Relaxed structures from a DFT study of interstitial H in amorphous In-Zn oxide (In:Zn = 1:5)

They can include metastable forms and reference structures, such as a clean host or a free molecule. Learned potentials proposed many of the starting structures, and made any amorphous part.

A periodic cell (In12O78Zn60), relaxed in r2SCAN:
150
Lattice="12.1805 0 0 0 12.1805 0 0 0 12.1805" pbc="T T T"
O 4.87 10.503 0.271
Zn 1.167 11.965 0.281
O 9.452 1.406 0.37
O 0.892 1.766 0.762
Zn 4.99 2.687 0.751
Zn 9.007 9.121 0.915
Zn 6.622 10.873 0.891
Zn 7.695 1.111 1.115
O 8.701 7.17 1.056
In 1.235 4.146 1.208
O 1.085 6.266 1.23
Zn 10.676 6.951 1.243
O 4.275 0.931 1.279
O 11.183 3.882 1.314
Zn 2.977 6.672 1.279
O 11.067 8.96 1.4
In 11.067 1.748 1.462
Zn 7.715 4.45 1.516
O 6.741 2.697 1.636
O 3.351 3.551 1.6
O 4.127 8.199 1.588
O 6.107 5.658 1.685
Zn 0.94 9.045 1.686
O 1.835 10.813 1.676
Zn 3.691 10.144 1.755
O 7.303 9.32 1.904
Zn 2.666 1.724 2.05
Zn 7.019 7.344 2.163
O 9.515 11.443 2.601
O 6.806 12.077 2.57
Zn 4.69 4.679 2.723
Zn 4.988 0.266 3.136
O 10.833 6.342 3.071
Zn 10.786 10.042 3.08
Zn 10.514 4.387 3.155
O 3.358 5.938 3.245
O 8.551 4.139 3.312
O 1.021 4.262 3.325
Zn 0.628 6.341 3.265
O 1.659 8.16 3.307
O 10.924 1.889 3.503
Zn 7.073 2.557 3.535
Zn 3.707 7.838 3.524
In 7.868 10.489 3.614
O 3.955 10.8 3.59
Zn 1.898 11.237 3.618
O 1.92 1.069 3.671
Zn 9.614 0.551 4.04
O 7.428 6.924 4.068
Zn 9.42 7.129 4.126
O 0.171 10.371 4.107
O 5.765 3.929 4.181
O 9.417 9.096 4.213
In 0.537 2.594 4.476
Zn 7.3 5.087 4.611
Zn 2.472 5.06 4.766
O 8.014 1.613 4.925
O 4.833 1.062 4.951
O 11.067 4.023 5.166
O 4.541 8.176 5.192
O 0.916 6.366 5.311
In 1.009 8.587 5.266
O 6.743 10.042 5.311
Zn 4.702 10.217 5.292
Zn 6.506 8.005 5.394
O 2.585 3.111 5.552
Zn 4.616 3.351 5.602
O 9.988 11.735 5.612
In 9.399 2.973 5.723
In 2.802 0.916 5.756
O 2.065 11.06 5.784
In 12.064 11.437 5.968
O 0.507 1.302 6.106
O 9.899 6.908 6.055
Zn 9.758 9.006 6.124
Zn 6.354 0.99 6.179
O 8.071 4.463 6.399
O 3.798 5.202 6.426
In 11.585 5.588 6.519
O 11.694 9.257 6.555
Zn 3.734 7.168 6.694
O 2.177 8.3 7.01
O 5.589 2.61 7.163
O 7.076 7.52 7.152
Zn 6.896 10.285 7.315
O 4.739 10.413 7.272
Zn 2.452 3.898 7.418
Zn 2.833 10.176 7.392
O 10.03 2.147 7.54
In 9.339 0.014 7.55
O 7.243 0.075 7.628
In 8.607 6.193 7.636
Zn 12.064 2.197 7.727
O 0.57 4.11 7.724
O 3.034 0.911 7.8
O 9.086 9.911 7.789
Zn 7.17 3.448 7.851
O 11.404 11.675 8.002
Zn 4.899 4.97 8.185
Zn 11.06 9.835 8.336
O 10.592 5.699 8.419
O 4.422 6.844 8.536
Zn 1.04 8.324 8.646
Zn 4.488 1.802 8.658
O 6.771 5.179 8.881
O 1.638 10.279 8.928
O 3.654 3.654 8.957
In 6.284 7.562 9.12
Zn 1.996 0.094 9.165
O 6.66 9.654 9.231
Zn 4.92 10.586 9.284
O 0.562 1.421 9.414
O 7.664 2.52 9.495
Zn 0.128 4.825 9.52
Zn 9.619 2.397 9.571
O 1.303 6.609 9.638
O 9.415 0.388 9.714
O 8.555 7.36 9.651
O 11.511 8.671 9.71
Zn 8.549 9.435 9.687
Zn 7.132 0.598 9.838
Zn 10.513 7.041 9.843
Zn 11.434 0.038 9.857
O 5.137 0.343 9.866
Zn 3.193 7.179 9.975
O 3.933 9.033 10.264
O 11.019 3.427 10.386
Zn 6.981 3.979 10.562
Zn 3.313 4.272 10.775
Zn 2.271 9.921 10.79
Zn 0.53 2.443 10.989
O 2.503 11.889 11.052
O 1.439 4.114 11.245
O 6.225 7.29 11.259
O 5.22 3.848 11.403
O 9.382 9.874 11.367
Zn 8.132 6.675 11.47
Zn 0.778 6.874 11.529
O 3.504 6.129 11.619
O 11.017 6.309 11.586
Zn 11.448 9.584 11.551
O 11.613 11.57 11.646
Zn 9.369 11.851 11.615
Zn 4.338 0.044 11.66
O 7.33 12.1 11.748
Zn 10.255 4.45 11.845
O 8.296 4.71 11.831
Zn 4.958 8.631 11.924
O 1.139 8.798 11.904
Zn 5.362 5.729 12.083

A periodic cell (HIn12O78Zn60, charge -1), relaxed in r2SCAN:
151
Lattice="12.1805 0 0 0 12.1805 0 0 0 12.1805" pbc="T T T"
O 4.833 10.53 0.331
Zn 1.181 11.931 0.327
O 9.423 1.372 0.395
O 0.965 1.765 0.73
Zn 4.964 2.781 0.749
Zn 9.003 9.319 1.05
Zn 6.587 10.899 0.973
Zn 7.651 1.16 1.113
O 8.647 7.309 1.082
In 1.237 4.263 1.23
Zn 10.585 6.965 1.241
O 10.994 8.922 1.242
O 4.276 1.009 1.283
In 11.121 1.837 1.287
O 11.213 3.937 1.254
O 1.085 6.387 1.298
Zn 2.975 6.754 1.387
Zn 7.665 4.5 1.519
O 6.704 2.744 1.602
O 3.346 3.668 1.614
Zn 0.842 9.02 1.631
O 6.077 5.732 1.73
O 4.139 8.248 1.717
O 1.821 10.745 1.731
Zn 3.703 10.174 1.866
Zn 2.673 1.821 2.028
O 7.218 9.368 2.03
Zn 7.032 7.391 2.242
O 9.524 11.096 2.437
O 6.824 12.151 2.595
Zn 4.651 4.79 2.795
O 10.633 6.177 3.013
Zn 10.43 4.232 3.143
Zn 5.01 0.371 3.179
Zn 10.931 9.631 3.205
O 10.974 1.958 3.348
O 8.493 4.065 3.256
O 0.998 4.337 3.324
O 3.308 6.07 3.342
Zn 0.389 6.309 3.34
O 0.324 8.322 3.388
Zn 7.022 2.553 3.508
Zn 10.4 0.127 3.64
O 3.98 10.937 3.636
Zn 1.814 11.345 3.615
O 1.97 1.18 3.667
Zn 3.903 7.875 3.691
In 7.908 10.587 3.674
O 12.022 11.158 3.894
O 7.462 6.856 4.122
O 5.744 3.973 4.164
Zn 9.425 7.082 4.175
H 2.6 8.824 4.271
O 9.395 9.079 4.35
In 0.564 2.656 4.455
Zn 7.377 4.986 4.675
Zn 2.524 5.142 4.934
O 4.794 1.135 5.008
O 7.712 1.698 5.028
O 11.025 3.881 5.193
O 4.779 8.234 5.345
In 1.117 8.444 5.336
Zn 4.75 10.264 5.29
O 0.91 6.284 5.382
Zn 6.703 8.046 5.444
O 6.797 10.134 5.368
O 10.021 0.249 5.577
In 9.476 2.544 5.633
O 2.601 3.204 5.612
Zn 4.649 3.436 5.637
In 2.814 0.971 5.745
O 2.006 11.154 5.76
In 12.053 11.586 5.964
O 0.554 1.421 6.136
O 9.995 6.846 6.095
Zn 6.32 1.064 6.242
Zn 9.792 8.856 6.237
O 4.027 5.309 6.342
O 8.224 4.336 6.383
O 11.743 9.415 6.381
In 11.582 5.415 6.556
Zn 3.867 7.215 6.757
O 2.237 8.274 7.14
O 7.266 7.526 7.183
O 5.576 2.694 7.256
Zn 2.784 10.199 7.331
Zn 6.851 10.377 7.328
O 4.667 10.595 7.273
In 9.325 0.034 7.595
Zn 2.384 3.378 7.603
In 8.655 6.052 7.637
O 7.229 0.123 7.715
O 9.98 2.182 7.666
O 2.914 1.265 7.832
Zn 11.965 2.187 7.773
Zn 7.289 3.39 7.822
O 0.577 4.049 7.817
O 9.178 9.967 7.77
O 11.399 11.743 7.989
Zn 4.899 4.936 8.12
Zn 11.213 9.873 8.249
O 10.629 5.667 8.478
O 4.493 6.832 8.603
Zn 4.549 1.846 8.738
O 6.83 5.178 8.837
Zn 1.116 8.318 8.754
O 1.634 10.37 8.905
O 3.67 3.695 9.037
In 6.381 7.524 9.109
Zn 2.027 0.166 9.166
O 6.657 9.654 9.168
Zn 4.901 10.569 9.29
O 0.549 1.427 9.446
O 7.641 2.527 9.558
Zn 0.144 4.84 9.578
Zn 8.569 9.467 9.644
Zn 9.598 2.395 9.661
O 1.349 6.616 9.71
O 8.579 7.391 9.689
O 11.529 8.701 9.654
O 9.416 0.373 9.76
Zn 10.52 7.074 9.837
Zn 11.424 0.051 9.889
O 5.1 0.34 9.878
Zn 7.109 0.605 9.87
Zn 3.253 7.197 10.016
O 3.919 9.081 10.286
O 11.023 3.401 10.464
Zn 6.982 4.054 10.545
Zn 3.322 4.377 10.813
Zn 2.264 9.983 10.784
Zn 0.599 2.475 10.994
O 2.504 11.933 11.068
O 1.444 4.174 11.273
O 6.206 7.354 11.263
O 5.229 3.948 11.413
O 9.322 9.893 11.357
Zn 8.128 6.793 11.518
Zn 11.383 9.595 11.525
O 11.029 6.343 11.576
Zn 0.785 6.913 11.575
Zn 9.314 11.833 11.644
Zn 4.338 0.07 11.7
O 3.496 6.217 11.711
O 11.629 11.578 11.669
Zn 10.227 4.522 11.826
O 8.278 4.797 11.843
O 7.264 12.114 11.777
O 1.139 8.846 11.868
Zn 4.948 8.677 11.962
Zn 5.367 5.805 12.126

A periodic cell (HIn12O78Zn60, charge -1), relaxed in HSE06:
151
Lattice="12.1805 0 0 0 12.1805 0 0 0 12.1805" pbc="T T T"
O 4.834 10.525 0.333
Zn 1.166 11.934 0.318
O 9.441 1.354 0.421
O 0.942 1.761 0.732
Zn 4.968 2.783 0.773
Zn 9.004 9.301 1.031
Zn 6.58 10.904 0.975
Zn 7.665 1.143 1.129
O 8.654 7.297 1.069
O 11.212 3.94 1.249
In 1.229 4.264 1.232
Zn 10.591 6.971 1.243
O 10.99 8.93 1.248
O 4.268 1.011 1.279
In 11.118 1.857 1.304
O 1.085 6.374 1.295
Zn 2.974 6.737 1.385
Zn 7.654 4.49 1.514
O 6.711 2.728 1.613
O 3.338 3.677 1.617
Zn 0.833 9.035 1.628
O 6.071 5.731 1.728
O 4.105 8.252 1.719
O 1.808 10.756 1.732
Zn 3.687 10.179 1.858
Zn 2.666 1.828 2.022
O 7.23 9.359 2.011
Zn 7.059 7.376 2.244
O 9.517 11.105 2.469
O 6.821 12.132 2.603
Zn 4.652 4.803 2.809
O 10.64 6.178 3.014
Zn 5.005 0.354 3.179
O 8.498 4.079 3.249
Zn 10.435 4.237 3.151
Zn 10.93 9.646 3.209
O 10.984 1.957 3.348
O 0.975 4.317 3.315
Zn 0.394 6.309 3.334
O 3.292 6.066 3.352
O 0.33 8.323 3.388
Zn 7.034 2.581 3.522
O 3.978 10.922 3.633
Zn 1.809 11.353 3.619
Zn 10.392 0.133 3.669
O 1.976 1.189 3.67
Zn 3.875 7.877 3.689
In 7.901 10.558 3.656
O 12.019 11.165 3.913
O 7.475 6.855 4.124
O 5.746 3.987 4.178
Zn 9.438 7.083 4.184
H 2.584 8.856 4.307
O 9.397 9.075 4.347
In 0.563 2.646 4.449
Zn 7.393 4.987 4.679
O 4.795 1.124 5.006
O 7.733 1.722 5.035
Zn 2.514 5.143 4.951
O 11.022 3.871 5.204
O 4.779 8.219 5.333
In 1.099 8.427 5.336
Zn 4.756 10.247 5.284
O 0.894 6.279 5.385
Zn 6.702 8.036 5.447
O 6.804 10.12 5.354
O 10.034 0.272 5.601
O 2.611 3.204 5.609
Zn 4.653 3.447 5.649
In 2.821 0.985 5.739
In 9.485 2.546 5.66
O 2.009 11.188 5.763
In 12.064 11.601 5.968
O 0.558 1.433 6.129
O 10.005 6.846 6.101
Zn 6.333 1.074 6.23
Zn 9.807 8.863 6.228
O 8.237 4.345 6.397
O 4.01 5.308 6.36
O 11.755 9.425 6.373
In 11.574 5.404 6.552
Zn 3.868 7.222 6.761
O 2.225 8.269 7.128
O 7.268 7.506 7.184
O 5.581 2.689 7.253
Zn 2.77 10.195 7.31
Zn 6.845 10.387 7.318
O 4.661 10.577 7.269
In 9.334 0.033 7.6
Zn 2.388 3.38 7.601
In 8.662 6.056 7.632
O 7.246 0.119 7.701
O 9.985 2.179 7.673
O 2.913 1.268 7.823
Zn 11.971 2.189 7.771
Zn 7.278 3.404 7.827
O 0.579 4.056 7.81
O 9.193 9.971 7.767
O 11.404 11.749 7.981
Zn 4.886 4.949 8.137
Zn 11.217 9.881 8.236
O 10.627 5.671 8.462
O 4.505 6.848 8.604
Zn 4.545 1.842 8.729
Zn 1.115 8.312 8.747
O 6.827 5.176 8.84
O 1.641 10.373 8.896
O 3.67 3.696 9.043
In 6.392 7.516 9.105
Zn 2.021 0.17 9.162
O 6.658 9.636 9.15
Zn 4.906 10.555 9.281
O 0.551 1.435 9.449
O 7.64 2.526 9.557
Zn 0.149 4.843 9.569
O 11.529 8.701 9.635
Zn 8.567 9.458 9.633
Zn 9.595 2.395 9.654
O 1.357 6.62 9.713
O 8.58 7.383 9.682
O 9.422 0.374 9.755
Zn 10.522 7.076 9.827
Zn 11.424 0.063 9.88
O 5.101 0.334 9.876
Zn 7.107 0.609 9.88
Zn 3.264 7.196 10.02
O 3.911 9.083 10.292
O 11.02 3.408 10.457
Zn 6.979 4.045 10.546
Zn 3.325 4.364 10.829
Zn 2.257 9.988 10.774
Zn 0.584 2.481 11.001
O 2.496 11.934 11.067
O 1.447 4.168 11.288
O 6.203 7.351 11.253
O 9.32 9.889 11.347
O 5.232 3.94 11.425
Zn 8.121 6.779 11.511
Zn 11.379 9.592 11.517
O 11.028 6.349 11.569
Zn 0.782 6.919 11.574
O 11.629 11.566 11.647
Zn 9.324 11.833 11.638
Zn 4.327 0.058 11.698
O 3.502 6.213 11.711
Zn 10.232 4.53 11.819
O 8.276 4.79 11.841
O 7.278 12.112 11.783
O 1.132 8.849 11.864
Zn 4.933 8.67 11.964
Zn 5.369 5.801 12.121

A periodic cell (In12O78Zn60), relaxed in r2SCAN:
150
Lattice="12.1805 0 0 0 12.1805 0 0 0 12.1805" pbc="T T T"
O 4.838 10.55 0.223
Zn 1.101 12.031 0.266
O 9.398 1.405 0.379
O 0.892 1.847 0.731
Zn 4.959 2.776 0.758
Zn 6.587 10.854 0.895
Zn 8.991 9.248 1.024
Zn 7.625 1.122 1.088
O 8.693 7.259 1.093
In 1.217 4.245 1.203
O 4.239 0.998 1.271
In 11.042 1.954 1.313
O 11.16 4.051 1.288
O 1.068 6.375 1.269
Zn 2.987 6.685 1.317
Zn 10.643 6.935 1.266
O 11.096 8.899 1.417
Zn 7.672 4.494 1.482
O 6.715 2.733 1.584
O 3.333 3.663 1.595
O 4.035 8.27 1.58
Zn 0.92 9.054 1.641
O 1.751 10.844 1.631
O 6.065 5.716 1.698
Zn 3.604 10.21 1.658
Zn 2.648 1.828 2.027
O 7.214 9.33 1.972
Zn 7.016 7.364 2.215
O 9.438 11.166 2.414
O 6.747 12.099 2.539
Zn 4.637 4.807 2.783
Zn 4.911 0.203 3.087
O 10.816 6.375 3.124
Zn 10.779 9.782 3.125
O 8.527 4.151 3.227
Zn 10.468 4.419 3.192
O 1.018 4.326 3.317
O 3.293 6.082 3.311
Zn 0.623 6.366 3.315
O 10.982 1.942 3.366
O 1.498 8.329 3.429
Zn 7.028 2.56 3.472
Zn 3.654 8.021 3.542
O 3.826 10.749 3.507
Zn 10.348 0.151 3.64
In 7.817 10.57 3.637
Zn 1.796 11.301 3.564
O 1.974 1.153 3.668
O 12.001 11.081 3.872
O 5.722 3.942 4.145
O 7.401 6.887 4.119
Zn 9.369 7.115 4.166
O 9.364 9.113 4.31
In 0.56 2.651 4.436
Zn 7.355 5.003 4.638
Zn 2.525 5.153 4.921
O 7.705 1.685 4.973
O 4.782 0.565 5.056
O 11.009 3.906 5.163
O 4.506 8.357 5.212
O 6.725 10.095 5.339
Zn 4.701 10.466 5.278
O 0.883 6.317 5.386
Zn 6.459 8.044 5.384
In 1.012 8.471 5.433
O 10.017 0.259 5.563
In 9.452 2.567 5.604
O 2.671 3.184 5.599
In 2.807 0.942 5.727
Zn 4.665 3.594 5.694
O 1.964 11.069 5.738
In 12.029 11.591 5.94
O 0.565 1.417 6.115
O 9.926 6.869 6.086
Zn 6.317 1.002 6.178
Zn 9.657 8.873 6.22
O 8.18 4.34 6.349
O 4.012 5.387 6.321
O 11.623 9.428 6.34
In 11.533 5.434 6.537
Zn 3.836 7.295 6.721
O 7.146 7.545 7.116
O 2.176 8.302 7.133
O 5.557 2.619 7.151
Zn 6.82 10.34 7.323
O 4.662 10.519 7.322
Zn 2.779 10.213 7.363
In 9.296 0.043 7.573
O 9.961 2.189 7.633
Zn 2.355 3.331 7.588
In 8.576 6.076 7.6
O 7.211 0.095 7.684
Zn 11.936 2.197 7.74
O 2.897 1.248 7.809
Zn 7.226 3.386 7.777
O 0.562 4.052 7.775
O 9.118 9.966 7.769
O 11.366 11.731 7.955
Zn 4.839 5.012 8.136
Zn 11.137 9.866 8.227
O 10.579 5.66 8.444
O 4.45 6.899 8.565
Zn 4.555 1.829 8.686
O 6.774 5.179 8.795
Zn 1.08 8.354 8.783
O 1.593 10.381 8.907
O 3.676 3.688 8.986
In 6.348 7.554 9.093
Zn 1.997 0.179 9.15
O 6.655 9.666 9.207
Zn 4.894 10.574 9.32
O 0.516 1.442 9.416
O 7.613 2.526 9.503
Zn 0.13 4.848 9.534
Zn 9.57 2.408 9.631
O 11.481 8.705 9.631
O 9.392 0.376 9.741
O 1.312 6.625 9.684
O 8.545 7.389 9.65
Zn 8.556 9.47 9.676
Zn 11.399 0.053 9.842
Zn 7.118 0.589 9.848
Zn 10.491 7.066 9.798
O 5.102 0.36 9.864
Zn 3.213 7.201 9.996
O 3.866 9.08 10.276
O 10.987 3.426 10.448
Zn 6.957 4.039 10.507
Zn 3.31 4.333 10.782
Zn 2.237 10.014 10.789
Zn 0.545 2.494 10.964
O 2.468 11.972 11.046
O 1.423 4.18 11.238
O 6.204 7.344 11.248
O 5.214 3.913 11.393
O 9.37 9.85 11.39
Zn 8.125 6.793 11.506
Zn 0.761 6.911 11.55
Zn 11.401 9.59 11.526
O 10.998 6.388 11.567
O 11.574 11.58 11.624
Zn 9.357 11.838 11.646
Zn 4.309 0.113 11.661
O 3.493 6.173 11.651
O 7.311 12.074 11.744
Zn 10.202 4.561 11.797
O 8.248 4.801 11.8
O 1.09 8.853 11.846
Zn 4.919 8.657 11.922
Zn 5.367 5.778 12.083

A periodic cell (HIn12O78Zn60, charge +1), relaxed in r2SCAN:
151
Lattice="12.1805 0 0 0 12.1805 0 0 0 12.1805" pbc="T T T"
O 4.873 10.521 0.247
O 9.445 1.434 0.341
Zn 1.153 11.989 0.271
O 0.886 1.789 0.758
Zn 4.976 2.721 0.753
Zn 6.64 10.871 0.842
Zn 9.002 9.111 0.886
Zn 7.685 1.133 1.076
O 8.69 7.164 1.051
O 4.245 0.955 1.242
In 1.225 4.172 1.206
Zn 10.665 6.958 1.234
O 11.185 3.901 1.318
O 1.107 6.292 1.258
Zn 3.008 6.679 1.336
In 11.055 1.761 1.445
O 11.06 8.966 1.383
Zn 7.71 4.468 1.504
O 6.732 2.711 1.62
O 3.349 3.589 1.615
O 4.158 8.213 1.606
O 6.099 5.661 1.684
Zn 0.924 9.061 1.675
Zn 3.654 10.145 1.687
O 1.817 10.83 1.662
O 7.301 9.329 1.873
Zn 2.641 1.755 2.03
Zn 6.992 7.361 2.139
O 6.801 12.089 2.532
O 9.516 11.473 2.579
Zn 4.683 4.711 2.738
Zn 4.949 0.213 2.989
Zn 10.494 4.406 3.144
O 10.826 6.358 3.065
Zn 10.773 10.058 3.052
O 8.535 4.154 3.309
O 1.052 4.284 3.336
O 3.424 6.025 3.33
Zn 0.614 6.374 3.267
O 1.662 8.202 3.314
O 10.913 1.91 3.487
Zn 7.084 2.569 3.506
O 3.948 10.71 3.548
Zn 3.681 7.975 3.551
In 7.87 10.508 3.568
Zn 1.903 11.231 3.608
O 1.931 1.081 3.664
Zn 9.614 0.568 4.028
O 7.399 6.937 4.053
Zn 9.402 7.143 4.106
O 0.149 10.394 4.087
O 5.749 3.905 4.19
O 9.398 9.11 4.191
In 0.52 2.607 4.452
Zn 7.283 5.098 4.6
Zn 2.447 5.066 4.736
O 8.006 1.64 4.916
O 4.863 0.7 4.994
O 11.064 4.045 5.147
O 0.918 6.39 5.309
O 4.528 8.056 5.341
In 0.974 8.619 5.259
O 6.736 10.063 5.275
Zn 4.884 10.878 5.288
Zn 6.58 8.055 5.388
O 2.63 3.105 5.553
O 9.967 11.756 5.602
In 2.767 0.95 5.746
In 9.392 3.006 5.714
Zn 4.621 3.523 5.676
O 2.035 11.082 5.753
H 4.449 8.863 5.904
In 12.043 11.467 5.944
O 9.887 6.924 6.034
O 0.501 1.338 6.097
Zn 9.756 9.023 6.101
Zn 6.43 1.059 6.161
O 8.053 4.487 6.393
O 3.756 5.173 6.5
In 11.576 5.61 6.505
O 11.671 9.289 6.542
Zn 3.528 7.037 6.856
O 2.14 8.328 7.012
O 5.584 2.604 7.124
O 7.079 7.55 7.155
O 4.715 10.233 7.157
Zn 6.962 10.242 7.306
Zn 2.42 3.869 7.438
Zn 2.79 10.239 7.368
In 9.333 0.033 7.544
O 10.007 2.169 7.528
O 7.231 0.052 7.616
In 8.611 6.216 7.629
Zn 12.028 2.22 7.72
O 0.551 4.126 7.714
O 3.09 0.781 7.771
Zn 7.16 3.468 7.844
O 9.073 9.917 7.773
O 11.399 11.698 7.984
Zn 4.88 4.933 8.306
Zn 11.055 9.858 8.325
O 10.592 5.727 8.407
Zn 4.489 1.764 8.627
O 4.396 6.8 8.612
Zn 1.031 8.35 8.677
O 6.764 5.183 8.89
O 1.63 10.295 8.925
O 3.629 3.587 8.972
In 6.271 7.553 9.116
Zn 1.985 0.113 9.17
O 6.647 9.645 9.212
Zn 4.907 10.559 9.221
O 0.568 1.448 9.393
O 7.641 2.516 9.474
Zn 0.109 4.85 9.513
Zn 9.6 2.41 9.573
O 1.295 6.625 9.643
O 8.55 7.363 9.647
O 9.416 0.403 9.698
O 11.491 8.695 9.704
Zn 8.541 9.434 9.682
Zn 11.436 0.061 9.839
O 5.134 0.301 9.82
Zn 7.126 0.583 9.805
Zn 10.511 7.056 9.848
Zn 3.174 7.197 10.047
O 3.928 9.045 10.257
O 11.009 3.44 10.373
Zn 6.985 3.965 10.569
Zn 3.299 4.261 10.794
Zn 2.272 9.944 10.788
Zn 0.522 2.463 10.976
O 2.495 11.911 11.049
O 1.424 4.134 11.246
O 6.218 7.294 11.257
O 5.212 3.859 11.389
O 9.373 9.89 11.354
Zn 8.125 6.672 11.46
Zn 0.785 6.882 11.548
Zn 11.445 9.604 11.539
Zn 4.34 0.049 11.62
O 11.026 6.315 11.585
O 11.604 11.591 11.629
Zn 9.371 11.868 11.598
O 3.485 6.122 11.661
O 7.327 12.117 11.718
Zn 10.256 4.458 11.841
O 8.297 4.71 11.824
Zn 4.974 8.65 11.914
O 1.139 8.812 11.895
Zn 5.353 5.735 12.08

A periodic cell (HIn12O78Zn60, charge +1), relaxed in HSE06:
151
Lattice="12.1805 0 0 0 12.1805 0 0 0 12.1805" pbc="T T T"
O 4.871 10.517 0.251
Zn 1.143 11.986 0.266
O 9.46 1.411 0.371
O 0.876 1.785 0.761
Zn 4.979 2.726 0.778
Zn 6.63 10.875 0.849
Zn 9.006 9.111 0.881
O 8.694 7.166 1.037
Zn 7.694 1.118 1.092
O 4.24 0.958 1.241
In 1.225 4.178 1.211
Zn 10.663 6.966 1.234
O 11.189 3.908 1.313
O 1.104 6.284 1.258
Zn 3 6.68 1.335
In 11.062 1.789 1.444
O 11.053 8.971 1.395
Zn 7.695 4.462 1.497
O 6.74 2.699 1.632
O 3.345 3.599 1.625
O 4.138 8.215 1.609
O 6.094 5.665 1.683
Zn 0.911 9.071 1.674
Zn 3.647 10.147 1.688
O 1.809 10.831 1.663
O 7.308 9.326 1.867
Zn 2.636 1.761 2.022
Zn 7.018 7.352 2.145
O 6.794 12.071 2.539
O 9.493 11.461 2.61
Zn 4.686 4.73 2.754
Zn 4.945 0.21 2.99
Zn 10.495 4.404 3.149
O 10.824 6.354 3.063
Zn 10.764 10.061 3.072
O 8.534 4.171 3.301
O 1.037 4.263 3.335
O 3.405 6.022 3.337
Zn 0.61 6.368 3.262
O 1.646 8.202 3.323
O 10.925 1.905 3.475
Zn 7.099 2.606 3.518
O 3.943 10.711 3.547
Zn 3.662 7.969 3.555
In 7.859 10.49 3.56
Zn 1.899 11.237 3.609
O 1.939 1.088 3.666
Zn 9.621 0.571 4.034
O 7.407 6.94 4.06
Zn 9.411 7.148 4.114
O 0.149 10.39 4.099
O 5.754 3.925 4.205
O 9.389 9.11 4.201
In 0.518 2.589 4.441
Zn 7.301 5.103 4.612
Zn 2.429 5.054 4.741
O 8.025 1.663 4.921
O 4.864 0.698 5
O 11.054 4.029 5.154
O 0.899 6.383 5.307
O 4.532 8.063 5.342
In 0.95 8.603 5.254
O 6.74 10.061 5.269
Zn 4.887 10.877 5.281
Zn 6.581 8.054 5.396
O 2.64 3.102 5.551
O 9.991 11.78 5.616
In 2.77 0.957 5.743
In 9.398 3.004 5.744
Zn 4.624 3.53 5.687
O 2.032 11.111 5.75
H 4.46 8.862 5.911
In 12.052 11.472 5.946
O 9.905 6.92 6.037
O 0.501 1.342 6.085
Zn 9.764 9.026 6.102
Zn 6.439 1.069 6.157
O 8.077 4.49 6.41
O 3.743 5.173 6.508
In 11.575 5.591 6.495
O 11.677 9.295 6.535
Zn 3.538 7.044 6.85
O 2.127 8.32 6.985
O 5.595 2.609 7.126
O 4.703 10.227 7.148
O 7.089 7.516 7.152
Zn 2.776 10.223 7.338
Zn 6.966 10.262 7.302
Zn 2.424 3.855 7.442
In 9.346 0.032 7.548
O 10.013 2.162 7.534
O 7.253 0.055 7.602
In 8.632 6.221 7.62
Zn 12.038 2.212 7.717
O 0.552 4.125 7.706
O 3.074 0.814 7.764
O 9.079 9.921 7.772
Zn 7.155 3.483 7.856
O 11.407 11.702 7.98
Zn 4.862 4.944 8.312
Zn 11.056 9.865 8.312
O 10.602 5.733 8.39
Zn 4.491 1.762 8.622
O 4.404 6.817 8.605
Zn 1.031 8.348 8.665
O 6.746 5.178 8.899
O 1.641 10.291 8.912
O 3.629 3.59 8.983
In 6.284 7.532 9.106
Zn 1.985 0.112 9.161
O 6.644 9.618 9.188
Zn 4.911 10.539 9.213
O 0.568 1.449 9.399
O 7.644 2.518 9.479
Zn 0.106 4.854 9.496
Zn 9.601 2.409 9.566
O 1.301 6.63 9.642
O 8.553 7.347 9.635
O 9.423 0.403 9.695
O 11.492 8.698 9.687
Zn 8.534 9.419 9.674
Zn 11.435 0.071 9.836
O 5.135 0.29 9.816
Zn 7.125 0.591 9.82
Zn 10.515 7.062 9.839
Zn 3.185 7.194 10.045
O 3.918 9.046 10.263
O 11.01 3.446 10.369
Zn 6.98 3.96 10.573
Zn 3.303 4.256 10.81
Zn 2.263 9.946 10.779
Zn 0.522 2.474 10.975
O 2.485 11.909 11.045
O 6.215 7.292 11.242
O 1.431 4.13 11.268
O 9.368 9.881 11.344
O 5.214 3.857 11.406
Zn 8.116 6.664 11.455
Zn 0.783 6.885 11.545
Zn 11.439 9.601 11.529
Zn 4.328 0.035 11.617
O 11.026 6.323 11.578
O 11.603 11.58 11.616
Zn 9.377 11.864 11.593
O 3.487 6.126 11.662
O 7.337 12.114 11.726
Zn 10.262 4.47 11.833
O 8.298 4.706 11.823
Zn 4.959 8.643 11.914
O 1.131 8.813 11.893
Zn 5.352 5.738 12.078
